Relaxed structures from a DFT study of these cases:
- Au (Fm-3m)
- pseudomorphic Au on Al(111)

They can include metastable forms and reference structures, such as a clean host or a free molecule. Learned potentials proposed many of the starting structures, and made any amorphous part.

Whole layers (Al8Au), relaxed in r2SCAN+rVV10 with the first 2 atoms held:
9
Lattice="2.821 0 0 1.4105 2.4431 0 0 0 38.1" pbc="T T F"
Al 1.41 0.814 2
Al 2.821 1.629 4.303
Al 0 0 6.604
Al 1.41 0.814 8.916
Al 2.821 1.628 11.227
Al 1.411 2.443 13.526
Al 1.411 0.814 15.827
Al 2.821 1.628 18.106
Au 1.41 2.442 20.283

Whole layers (Al8Au), relaxed in r2SCAN+rVV10 with the first 2 atoms held:
9
Lattice="2.821 0 0 1.4105 2.4431 0 0 0 38.1" pbc="T T F"
Al 1.41 0.814 2
Al 2.821 1.629 4.303
Al 1.411 2.443 6.605
Al 1.41 0.814 8.916
Al 2.821 1.627 11.228
Al 1.411 2.441 13.525
Al 1.41 0.812 15.828
Al 2.821 1.625 18.114
Au 1.41 0.808 20.312

Whole layers (Al8Au), relaxed in PBEsol with the first 2 atoms held:
9
Lattice="2.8386 0 0 1.4193 2.4583 0 0 0 38.337" pbc="T T F"
Al 1.419 0.819 2.012
Al 2.839 1.639 4.33
Al 0 0 6.644
Al 1.419 0.82 8.972
Al 2.839 1.639 11.298
Al 0 0 13.612
Al 1.419 0.82 15.923
Al 2.839 1.639 18.212
Au 0 0 20.36

Whole layers (Al8Au), relaxed in rev-vdW-DF2 with the first 2 atoms held:
9
Lattice="2.8594 0 0 1.4297 2.4763 0 0 0 38.6185" pbc="T T F"
Al 1.43 0.826 2.027
Al 2.859 1.651 4.362
Al 1.43 2.475 6.689
Al 1.43 0.822 9.033
Al 2.859 1.646 11.376
Al 1.43 2.47 13.704
Al 1.43 0.818 16.029
Al 2.859 1.643 18.331
Au 1.43 2.467 20.507

Whole layers (Al8Au), relaxed in RPBE with the first 2 atoms held:
9
Lattice="2.8748 0 0 1.4374 2.4897 0 0 0 38.8269" pbc="T T F"
Al 1.437 0.83 2.038
Al 2.875 1.66 4.385
Al 0 0 6.727
Al 1.437 0.831 9.083
Al 2.875 1.661 11.439
Al 2.875 0.002 13.781
Al 1.437 0.832 16.122
Al 2.875 1.662 18.445
Au 2.875 0.003 20.667

Whole layers (Al8Au2), relaxed in r2SCAN+rVV10 with the first 2 atoms held:
10
Lattice="2.821 0 0 1.4105 2.4431 0 0 0 38.1" pbc="T T F"
Al 1.41 0.814 2
Al 2.821 1.629 4.303
Al 0 0 6.605
Al 1.41 0.815 8.915
Al 2.821 1.629 11.217
Al 2.821 0.001 13.519
Al 1.41 0.816 15.818
Al 2.821 1.631 18.09
Au 2.821 0.002 20.228
Au 1.411 0.819 22.776

Whole layers (Al8Au2), relaxed in r2SCAN+rVV10 with the first 2 atoms held:
10
Lattice="2.821 0 0 1.4105 2.4431 0 0 0 38.1" pbc="T T F"
Al 1.41 0.814 2
Al 2.821 1.629 4.303
Al 1.411 2.437 6.606
Al 1.41 0.803 8.916
Al 2.821 1.612 11.219
Al 1.411 2.421 13.521
Al 1.411 0.787 15.821
Al 2.821 1.597 18.093
Au 1.41 2.408 20.235
Au 2.821 1.582 22.785

Whole layers (Al8Au2), relaxed in PBEsol with the first 2 atoms held:
10
Lattice="2.8386 0 0 1.4193 2.4583 0 0 0 38.337" pbc="T T F"
Al 1.419 0.819 2.012
Al 2.839 1.639 4.33
Al 2.84 0.004 6.643
Al 1.421 0.828 8.965
Al 2.841 1.651 11.28
Al 2.842 0.017 13.597
Al 1.423 0.84 15.907
Al 2.841 1.662 18.189
Au 2.841 0.024 20.301
Au 1.418 0.851 22.784

Whole layers (Al8Au2), relaxed in rev-vdW-DF2 with the first 2 atoms held:
10
Lattice="2.8594 0 0 1.4297 2.4763 0 0 0 38.6185" pbc="T T F"
Al 1.43 0.826 2.027
Al 2.859 1.651 4.362
Al 2.859 0.003 6.688
Al 1.43 0.831 9.024
Al 2.859 1.66 11.354
Al 2.859 0.012 13.684
Al 1.43 0.841 16.007
Al 2.859 1.669 18.297
Au 2.859 0.02 20.427
Au 1.43 0.847 22.966

Whole layers (Al8Au2), relaxed in RPBE with the first 2 atoms held:
10
Lattice="2.8748 0 0 1.4374 2.4897 0 0 0 38.8269" pbc="T T F"
Al 1.437 0.83 2.038
Al 2.875 1.66 4.385
Al 0 0 6.725
Al 1.437 0.83 9.076
Al 2.875 1.66 11.421
Al 2.875 0.001 13.764
Al 1.437 0.831 16.103
Al 2.875 1.661 18.415
Au 2.875 0.002 20.585
Au 1.437 0.832 23.227

Whole layers (Al8Au3), relaxed in r2SCAN+rVV10 with the first 2 atoms held:
11
Lattice="2.821 0 0 1.4105 2.4431 0 0 0 38.1" pbc="T T F"
Al 1.41 0.814 2
Al 2.821 1.629 4.303
Al 0 0 6.606
Al 1.41 0.814 8.918
Al 2.821 1.629 11.222
Al 0 0 13.533
Al 1.41 0.814 15.835
Al 2.821 1.629 18.112
Au 2.821 0.001 20.254
Au 1.41 0.817 22.752
Au 2.821 1.632 25.292

Whole layers (Al8Au3), relaxed in r2SCAN+rVV10 with the first 2 atoms held:
11
Lattice="2.821 0 0 1.4105 2.4431 0 0 0 38.1" pbc="T T F"
Al 1.41 0.814 2
Al 2.821 1.629 4.303
Al 1.411 2.437 6.605
Al 1.411 0.803 8.916
Al 2.821 1.613 11.218
Al 1.411 2.421 13.528
Al 1.41 0.788 15.83
Al 2.821 1.599 18.106
Au 1.41 2.409 20.247
Au 1.41 0.768 22.748
Au 1.41 2.396 25.292

Whole layers (Al8Au3), relaxed in PBEsol with the first 2 atoms held:
11
Lattice="2.8386 0 0 1.4193 2.4583 0 0 0 38.337" pbc="T T F"
Al 1.419 0.819 2.012
Al 2.839 1.639 4.33
Al 0.001 0.001 6.645
Al 1.421 0.821 8.971
Al 2.841 1.641 11.29
Al 0.003 0.004 13.617
Al 1.423 0.824 15.93
Al 2.843 1.644 18.214
Au 0.005 0.006 20.335
Au 1.424 0.826 22.785
Au 2.843 1.645 25.244

Whole layers (Al8Au3), relaxed in rev-vdW-DF2 with the first 2 atoms held:
11
Lattice="2.8594 0 0 1.4297 2.4763 0 0 0 38.6185" pbc="T T F"
Al 1.43 0.826 2.027
Al 2.859 1.651 4.362
Al 0 0 6.688
Al 1.43 0.825 9.027
Al 2.859 1.651 11.36
Al 1.43 2.476 13.7
Al 1.43 0.825 16.026
Al 2.859 1.65 18.318
Au 1.43 2.475 20.455
Au 1.43 0.823 22.954
Au 2.859 1.649 25.481

Whole layers (Al8Au3), relaxed in RPBE with the first 2 atoms held:
11
Lattice="2.8748 0 0 1.4374 2.4897 0 0 0 38.8269" pbc="T T F"
Al 1.437 0.83 2.038
Al 2.875 1.66 4.385
Al 0.003 0.004 6.725
Al 1.443 0.838 9.076
Al 2.884 1.672 11.421
Al 0.012 0.017 13.772
Al 1.452 0.851 16.113
Al 2.891 1.684 18.426
Au 0.018 0.027 20.599
Au 1.465 0.869 23.179
Au 2.907 1.706 25.828

Whole layers (Al8Au), relaxed in r2SCAN+rVV10 with the first 2 atoms held:
9
Lattice="2.821 0 0 1.4105 2.4431 0 0 0 38.1" pbc="T T F"
Al 1.41 0.814 2
Al 2.821 1.629 4.303
Al 2.821 0.001 6.605
Al 1.41 0.815 8.918
Al 2.821 1.63 11.232
Al 2.821 0.002 13.531
Al 1.411 0.817 15.819
Au 2.821 1.632 18.079
Al 2.821 0.003 20.402

Whole layers (Al8Au), relaxed in r2SCAN+rVV10 with the first 2 atoms held:
9
Lattice="2.821 0 0 1.4105 2.4431 0 0 0 38.1" pbc="T T F"
Al 1.41 0.814 2
Al 2.821 1.629 4.303
Al 0 0 6.605
Al 1.411 0.815 8.918
Al 2.821 1.629 11.232
Al 0 0 13.531
Al 1.41 0.815 15.818
Au 2.821 1.629 18.079
Al 1.41 0.816 20.409

Whole layers (Al8Au), relaxed in PBEsol with the first 2 atoms held:
9
Lattice="2.8386 0 0 1.4193 2.4583 0 0 0 38.337" pbc="T T F"
Al 1.419 0.819 2.012
Al 2.839 1.639 4.33
Al 0 0 6.641
Al 1.419 0.819 8.964
Al 2.838 1.639 11.29
Al 0 0 13.598
Al 1.419 0.82 15.891
Au 2.838 1.64 18.129
Al 2.838 0.001 20.437

Whole layers (Al8Au), relaxed in rev-vdW-DF2 with the first 2 atoms held:
9
Lattice="2.8594 0 0 1.4297 2.4763 0 0 0 38.6185" pbc="T T F"
Al 1.43 0.826 2.027
Al 2.859 1.651 4.362
Al 0 0 6.687
Al 1.43 0.826 9.024
Al 2.859 1.651 11.367
Al 2.859 0.001 13.689
Al 1.43 0.827 15.992
Au 2.859 1.653 18.252
Al 2.859 0.002 20.601

Whole layers (Al8Au), relaxed in RPBE with the first 2 atoms held:
9
Lattice="2.8748 0 0 1.4374 2.4897 0 0 0 38.8269" pbc="T T F"
Al 1.437 0.83 2.038
Al 2.875 1.66 4.385
Al 1.437 2.487 6.724
Al 1.437 0.824 9.076
Al 2.875 1.65 11.431
Al 1.437 2.477 13.768
Al 1.437 0.815 16.092
Au 2.875 1.639 18.394
Al 1.437 2.472 20.771
